Relaxed surfaces of Ca2FeAlPO3 (P4/nmm)

Miller indices refer to the conventional cell with roughly a = 3.7 Å, c = 14.7 Å. A slab's termination, or an adsorbate's site, needn't be the most stable one. Unless it was free, the lattice is the bulk crystal's, which may come from another functional.

A (201) slab (16 Al, 32 Ca, 16 Fe, 48 O and 16 P atoms), relaxed in RPBE with the first 68 atoms held:
128
Lattice="7.4969 0 0 3.7397 30.3862 0 0 0 22.4596" pbc="T T F"
Fe 4.659 29.608 6.343
Fe 8.408 29.608 6.343
P 2.782 0.391 6.355
P 6.531 0.391 6.355
O 0.955 3.642 6.707
O 4.704 3.642 6.707
Ca 4.686 17.312 6.719
Ca 8.434 17.312 6.719
O 2.822 18.801 6.755
O 6.571 18.801 6.755
Al 2.83 3.981 6.959
Al 6.578 3.981 6.959
Ca 4.702 20.618 7.281
Ca 8.45 20.618 7.28
O 2.83 5.716 7.365
O 6.578 5.716 7.364
O 4.705 9.785 7.546
O 8.453 9.785 7.546
O 6.574 24.924 7.457
O 10.322 24.923 7.457
Ca 2.831 7.878 7.586
Ca 6.579 7.878 7.586
O 4.7 22.758 7.594
O 8.449 22.758 7.593
Al 4.7 24.542 7.625
Al 8.448 24.542 7.625
Ca 2.829 11.267 7.826
Ca 6.578 11.267 7.826
P 4.687 28.096 7.987
P 8.435 28.096 7.987
P 2.782 15.437 8.07
P 6.531 15.437 8.07
Fe 6.566 29.365 8.111
Fe 10.314 29.365 8.111
Fe 4.668 14.265 8.213
Fe 8.417 14.265 8.214
Ca 0.957 1.776 8.47
Ca 4.705 1.776 8.47
O 2.831 3.276 8.656
O 6.58 3.276 8.656
O 4.701 18.469 8.656
O 8.449 18.469 8.656
Al 2.827 18.799 8.697
Al 6.575 18.799 8.697
Ca 0.957 5.186 8.894
Ca 4.705 5.186 8.894
O 2.827 20.611 8.923
O 6.575 20.611 8.923
O 0.957 7.463 9.177
O 4.705 7.463 9.177
Ca 2.827 22.888 9.206
Ca 6.575 22.888 9.206
Al 4.705 9.276 9.402
Al 8.454 9.276 9.402
O 2.831 9.605 9.443
O 6.58 9.605 9.443
O 4.701 24.798 9.443
O 8.449 24.798 9.443
Ca 6.575 26.298 9.63
Ca 10.324 26.298 9.63
P 4.705 12.734 9.832
P 8.454 12.734 9.832
Fe 2.831 13.921 9.98
Fe 6.58 13.921 9.98
Fe 4.701 29.115 9.98
Fe 8.449 29.115 9.98
P 6.575 30.302 10.127
P 10.324 30.302 10.127
O 0.96 2.98 10.524
O 4.709 2.981 10.524
Ca 4.703 16.695 10.454
Ca 8.452 16.696 10.455
O 2.829 18.205 10.504
O 6.577 18.205 10.505
Al 2.834 3.276 10.563
Al 6.583 3.276 10.564
O 2.835 5.087 10.823
O 6.584 5.088 10.824
Ca 4.707 20.186 10.826
Ca 8.455 20.186 10.829
Ca 2.837 7.371 11.121
Ca 6.586 7.371 11.121
O 4.71 22.476 11.092
O 8.457 22.475 11.092
O 4.712 9.387 11.318
O 8.461 9.388 11.318
Al 4.71 24.293 11.279
Al 8.458 24.292 11.279
O 6.585 24.569 11.311
O 10.332 24.568 11.312
Ca 2.846 10.836 11.655
Ca 6.595 10.835 11.655
Fe 6.614 28.769 11.744
Fe 10.365 28.763 11.741
Fe 4.716 13.638 11.874
Fe 8.464 13.638 11.874
P 4.756 27.587 11.863
P 8.502 27.596 11.868
P 2.847 14.907 11.993
P 6.596 14.907 11.992
Ca 0.961 1.307 12.154
Ca 4.713 1.308 12.153
Al 2.832 18.502 12.322
Al 6.58 18.502 12.323
O 2.835 2.778 12.428
O 6.584 2.779 12.43
Ca 0.961 4.688 12.37
Ca 4.71 4.688 12.371
O 2.834 20.292 12.366
O 6.58 20.292 12.367
O 4.706 18.129 12.513
O 8.455 18.132 12.513
O 0.965 6.881 12.581
O 4.713 6.881 12.581
Ca 2.835 22.458 12.688
Ca 6.582 22.458 12.688
Al 4.714 8.618 12.994
Al 8.463 8.618 12.993
O 4.715 24.298 13.229
O 8.464 24.297 13.229
O 2.84 8.937 13.269
O 6.589 8.937 13.269
Ca 6.598 25.755 13.251
Ca 10.345 25.753 13.253
P 4.765 12.244 13.663
P 8.513 12.245 13.663
Fe 2.876 13.418 13.656
Fe 6.624 13.418 13.656
